Relaxed structures from a DFT study of Zn on La's site in La2O3 (P-3m1)

They can include metastable forms and reference structures, such as a clean host or a free molecule. Learned potentials proposed many of the starting structures, and made any amorphous part.

A periodic cell (La47O72Zn, charge -1), relaxed in HSE06:
120
Lattice="0 13.5758 0 11.757 -6.7879 0 0 -6.7879 -12.2783" pbc="T T T"
Zn 1.96 -5.652 -11.484
O 5.903 -7.933 -11.425
O 9.831 -7.939 -11.373
O 0.235 -4.654 -11.422
O 3.685 -4.653 -11.421
O 7.804 -4.551 -11.367
O 5.846 -1.151 -11.373
O 1.96 -1.095 -11.445
O 9.774 -1.146 -11.425
O 7.873 2.237 -11.367
O -0.001 2.306 -11.387
O 3.921 2.306 -11.387
O 1.96 5.933 -11.427
La 7.852 -9.063 -10.738
La 5.77 -5.677 -10.738
La 9.806 -5.654 -10.728
La 0.076 -2.335 -10.746
La 3.844 -2.334 -10.746
La 7.825 -2.275 -10.738
La 5.871 1.134 -10.728
La 9.907 1.111 -10.738
La 1.96 1.155 -10.742
La 0.037 4.623 -10.746
La 3.883 4.623 -10.746
O 9.922 -10.25 -9.276
O 5.754 -3.462 -9.276
O 1.96 3.533 -9.294
O 7.864 -6.817 -9.184
O 9.781 -3.416 -9.202
O 7.813 -0.029 -9.184
O 0.021 0.051 -9.205
O 3.898 0.051 -9.205
O 5.896 3.372 -9.202
O 4.187 -6.945 -9.118
O 1.96 -3.047 -9.133
O 11.49 -0.157 -9.118
La 1.96 5.692 -7.765
La 9.801 -7.92 -7.71
La 7.84 -4.559 -7.701
La 3.918 -4.518 -7.746
La 11.74 -4.511 -7.697
La 1.96 -1.111 -7.698
La 5.876 -1.132 -7.71
La 9.798 -1.135 -7.701
La 7.837 2.229 -7.701
La 3.936 2.277 -7.697
La 5.879 5.653 -7.702
La 0.002 9.058 -7.746
O 7.798 -2.313 -7.056
O 7.878 4.474 -7.056
O 1.96 7.95 -7.111
O 11.737 -9.046 -7.016
O 9.806 -5.663 -7.031
O 5.879 -5.634 -7.013
O 3.94 -2.258 -7.017
O 5.871 1.125 -7.031
O 1.96 1.209 -7.023
O 9.798 1.154 -7.013
O 0.029 4.512 -7.018
O 3.891 4.512 -7.018
O 9.763 -7.93 -5.277
O 3.915 -4.526 -5.27
O 5.914 -1.143 -5.277
O 1.96 5.721 -5.311
O 0.005 9.049 -5.27
O 7.839 -4.544 -5.241
O 11.751 -4.526 -5.218
O 1.96 -1.099 -5.211
O 9.787 -1.132 -5.232
O 7.838 2.244 -5.241
O 3.926 2.262 -5.218
O 5.89 5.656 -5.233
La 11.737 -9.038 -4.612
La 5.867 -5.653 -4.602
La 9.798 -5.685 -4.59
La 3.94 -2.25 -4.613
La 7.845 -2.288 -4.607
La 5.879 1.103 -4.59
La 9.81 1.135 -4.601
La 1.96 1.158 -4.594
La 7.832 4.5 -4.607
La 0.034 4.55 -4.617
La 3.886 4.55 -4.617
La 1.96 7.951 -4.622
O 1.96 3.543 -3.173
O 11.629 -6.847 -3.134
O 5.876 -3.389 -3.066
O 4.048 -0.06 -3.134
O 9.801 3.399 -3.066
O 0.014 6.795 -3.064
O 3.906 6.794 -3.064
O 1.96 10.189 -3.074
O 9.786 -3.408 -3.043
O 7.82 -0.008 -3.028
O 5.891 3.38 -3.043
O 7.856 6.779 -3.029
La 11.725 -4.507 -1.626
La 1.96 -1.151 -1.633
La 5.891 -1.135 -1.57
La 3.951 2.281 -1.626
La 1.96 5.682 -1.579
La 9.786 5.652 -1.57
La 7.852 -4.542 -1.534
La 9.804 -1.138 -1.541
La 7.824 2.246 -1.534
La 11.754 2.28 -1.543
La 5.873 5.65 -1.541
La 3.923 9.068 -1.543
O 1.96 1.143 -1.328
O 9.833 -5.645 -0.884
O 7.858 -2.281 -0.884
O 3.89 -2.238 -0.9
O 5.844 1.143 -0.883
O 9.801 1.13 -0.884
O 0.007 4.497 -0.904
O 3.913 4.497 -0.903
O 7.819 4.507 -0.884
O 5.876 7.918 -0.884
O 1.96 7.952 -0.899
O 0.03 11.338 -0.9

A periodic cell (La47O72Zn, charge -1), relaxed in DD-r2SCAN (22.5% exact exchange):
120
Lattice="0 13.59 0 11.7693 -6.795 0 0 -6.795 -12.2225" pbc="T T T"
O 5.904 -7.937 -11.368
Zn 1.961 -5.657 -11.411
O 0.241 -4.662 -11.351
O 3.682 -4.662 -11.351
O 1.962 -1.102 -11.383
O 9.789 -1.142 -11.368
O 1.961 5.946 -11.355
O 9.84 -7.945 -11.316
O 7.813 -4.552 -11.31
O 5.853 -1.15 -11.316
O 7.879 2.243 -11.31
O -0.001 2.308 -11.326
O 3.924 2.308 -11.326
La 7.857 -9.068 -10.679
La 5.779 -5.68 -10.682
La 9.814 -5.659 -10.672
La 0.072 -2.335 -10.688
La 3.851 -2.335 -10.688
La 7.835 -2.273 -10.679
La 5.879 1.136 -10.672
La 9.913 1.115 -10.682
La 1.962 1.153 -10.681
La 0.035 4.627 -10.688
La 3.888 4.627 -10.688
O 9.915 -10.25 -9.229
O 7.859 -6.818 -9.151
O 5.777 -3.455 -9.229
O 9.796 -3.404 -9.164
O 0.022 0.036 -9.164
O 3.901 0.036 -9.164
O 7.834 -0.023 -9.151
O 5.896 3.391 -9.164
O 1.962 3.517 -9.24
O 4.173 -6.939 -9.064
O 1.962 -3.076 -9.074
O 11.519 -0.144 -9.064
La 9.815 -7.929 -7.679
La 7.842 -4.558 -7.673
La 3.912 -4.528 -7.721
La 11.757 -4.511 -7.666
La 1.962 -1.115 -7.66
La 5.877 -1.134 -7.679
La 9.808 -1.133 -7.666
La 7.851 2.237 -7.673
La 3.935 2.284 -7.666
La 1.962 5.705 -7.736
La 5.885 5.662 -7.666
La 0.011 9.062 -7.721
O 1.961 7.955 -7.064
O 11.748 -9.058 -6.986
O 9.814 -5.665 -7.01
O 5.884 -5.636 -6.984
O 3.945 -2.263 -6.986
O 7.806 -2.309 -7.025
O 5.878 1.13 -7.01
O 1.962 1.206 -6.993
O 9.808 1.159 -6.984
O 0.027 4.518 -6.987
O 3.896 4.518 -6.987
O 7.886 4.486 -7.025
O 1.962 5.721 -5.273
O 9.778 -7.934 -5.244
O 3.918 -4.532 -5.239
O 7.847 -4.544 -5.214
O 11.763 -4.529 -5.191
O 1.962 -1.104 -5.18
O 5.915 -1.139 -5.244
O 9.797 -1.13 -5.203
O 3.929 2.266 -5.191
O 7.845 2.251 -5.214
O 5.895 5.665 -5.203
O 0.005 9.058 -5.239
La 11.75 -9.052 -4.584
La 5.874 -5.655 -4.573
La 9.807 -5.684 -4.567
La 3.942 -2.257 -4.584
La 7.851 -2.285 -4.577
La 5.886 1.111 -4.567
La 9.819 1.14 -4.573
La 1.962 1.157 -4.56
La 7.841 4.51 -4.577
La 0.03 4.554 -4.588
La 3.893 4.554 -4.588
La 1.961 7.956 -4.589
O 11.659 -6.843 -3.109
O 5.88 -3.391 -3.051
O 4.033 -0.048 -3.109
O 9.812 3.404 -3.051
O 1.962 3.526 -3.142
O 1.962 10.194 -3.057
O 9.794 -3.405 -3.035
O 7.829 -0.004 -3.018
O 5.898 3.39 -3.035
O 0.011 6.8 -3.043
O 3.912 6.8 -3.043
O 7.863 6.791 -3.018
La 11.745 -4.515 -1.617
La 1.962 -1.144 -1.624
La 5.894 -1.134 -1.564
La 3.947 2.28 -1.617
La 1.962 5.684 -1.571
La 9.798 5.662 -1.564
La 7.859 -4.543 -1.531
La 9.815 -1.137 -1.538
La 7.833 2.252 -1.531
La 11.768 2.282 -1.538
La 5.878 5.658 -1.538
La 3.925 9.077 -1.538
O 1.962 1.144 -1.292
O 9.842 -5.647 -0.881
O 7.862 -2.279 -0.884
O 3.893 -2.24 -0.895
O 5.85 1.148 -0.881
O 9.81 1.133 -0.881
O 0.005 4.501 -0.898
O 3.918 4.501 -0.898
O 7.83 4.516 -0.884
O 5.883 7.928 -0.881
O 1.961 7.956 -0.893
O 0.031 11.35 -0.895

A periodic cell (La47O72Zn, charge -1), relaxed in r2SCAN:
120
Lattice="0 13.632 0 11.8057 -6.816 0 0 -6.816 -12.2535" pbc="T T T"
O 5.922 -7.962 -11.395
Zn 1.968 -5.675 -11.439
O 0.244 -4.677 -11.377
O 3.691 -4.677 -11.377
O 11.804 -4.501 -11.355
O 1.968 -1.105 -11.411
O 9.819 -1.146 -11.395
O 3.937 2.315 -11.355
O 1.968 5.967 -11.381
O 9.87 -7.969 -11.344
O 7.838 -4.567 -11.338
O 5.871 -1.153 -11.344
O 7.903 2.249 -11.338
La 7.882 -9.097 -10.704
La 5.797 -5.698 -10.707
La 9.845 -5.676 -10.698
La 0.073 -2.342 -10.713
La 3.863 -2.342 -10.713
La 7.859 -2.281 -10.704
La 5.896 1.14 -10.698
La 9.944 1.118 -10.707
La 1.968 1.157 -10.706
La 0.036 4.641 -10.713
La 3.899 4.641 -10.713
O 9.947 -10.283 -9.254
O 5.794 -3.467 -9.254
O 1.968 3.529 -9.267
O 7.883 -6.839 -9.172
O 9.828 -3.415 -9.187
O 0.023 0.036 -9.188
O 3.912 0.036 -9.188
O 7.858 -0.023 -9.172
O 5.913 3.401 -9.187
O 4.186 -6.961 -9.084
O 1.968 -3.084 -9.096
O 11.555 -0.145 -9.085
La 1.968 5.724 -7.76
La 9.845 -7.953 -7.701
La 7.866 -4.573 -7.694
La 3.924 -4.542 -7.744
La 11.793 -4.525 -7.687
La 1.968 -1.117 -7.681
La 5.896 -1.137 -7.701
La 9.838 -1.137 -7.687
La 7.875 2.243 -7.694
La 3.948 2.291 -7.687
La 5.903 5.679 -7.687
La 0.011 9.09 -7.744
O 1.968 7.981 -7.085
O 11.783 -9.086 -7.004
O 5.902 -5.653 -7.002
O 9.845 -5.683 -7.028
O 3.957 -2.27 -7.004
O 7.831 -2.318 -7.043
O 5.896 1.133 -7.028
O 1.968 1.21 -7.01
O 9.839 1.163 -7.002
O 0.029 4.532 -7.006
O 3.906 4.532 -7.006
O 7.91 4.498 -7.043
O 9.807 -7.959 -5.259
O 3.93 -4.546 -5.253
O 5.934 -1.143 -5.259
O 1.968 5.742 -5.289
O 0.005 9.087 -5.253
O 7.871 -4.559 -5.227
O 11.799 -4.543 -5.203
O 1.968 -1.106 -5.192
O 9.827 -1.134 -5.215
O 3.942 2.273 -5.203
O 7.87 2.257 -5.227
O 5.913 5.682 -5.215
La 11.785 -9.079 -4.594
La 5.891 -5.672 -4.584
La 9.837 -5.703 -4.576
La 3.955 -2.263 -4.594
La 7.876 -2.293 -4.587
La 5.904 1.113 -4.576
La 9.85 1.144 -4.584
La 1.968 1.162 -4.57
La 7.865 4.523 -4.587
La 0.032 4.569 -4.598
La 3.904 4.569 -4.598
La 1.968 7.982 -4.599
O 1.968 3.542 -3.153
O 11.69 -6.866 -3.118
O 5.899 -3.401 -3.058
O 4.051 -0.05 -3.118
O 9.842 3.415 -3.058
O 0.013 6.822 -3.051
O 3.923 6.822 -3.051
O 1.968 10.225 -3.063
O 9.823 -3.417 -3.04
O 7.852 -0.005 -3.023
O 5.918 3.399 -3.04
O 7.889 6.811 -3.023
La 11.78 -4.528 -1.623
La 1.968 -1.149 -1.631
La 5.913 -1.137 -1.57
La 3.961 2.288 -1.623
La 1.968 5.703 -1.577
La 9.828 5.679 -1.57
La 7.884 -4.558 -1.537
La 9.845 -1.141 -1.544
La 7.857 2.258 -1.537
La 11.804 2.289 -1.544
La 5.896 5.675 -1.544
La 3.937 9.105 -1.544
O 1.968 1.148 -1.306
O 9.873 -5.665 -0.882
O 7.887 -2.287 -0.885
O 3.904 -2.246 -0.897
O 9.84 1.136 -0.884
O 5.867 1.151 -0.882
O 0.005 4.515 -0.899
O 3.93 4.515 -0.899
O 7.854 4.529 -0.885
O 1.968 7.982 -0.894
O 5.901 7.952 -0.884
O 0.031 11.386 -0.897
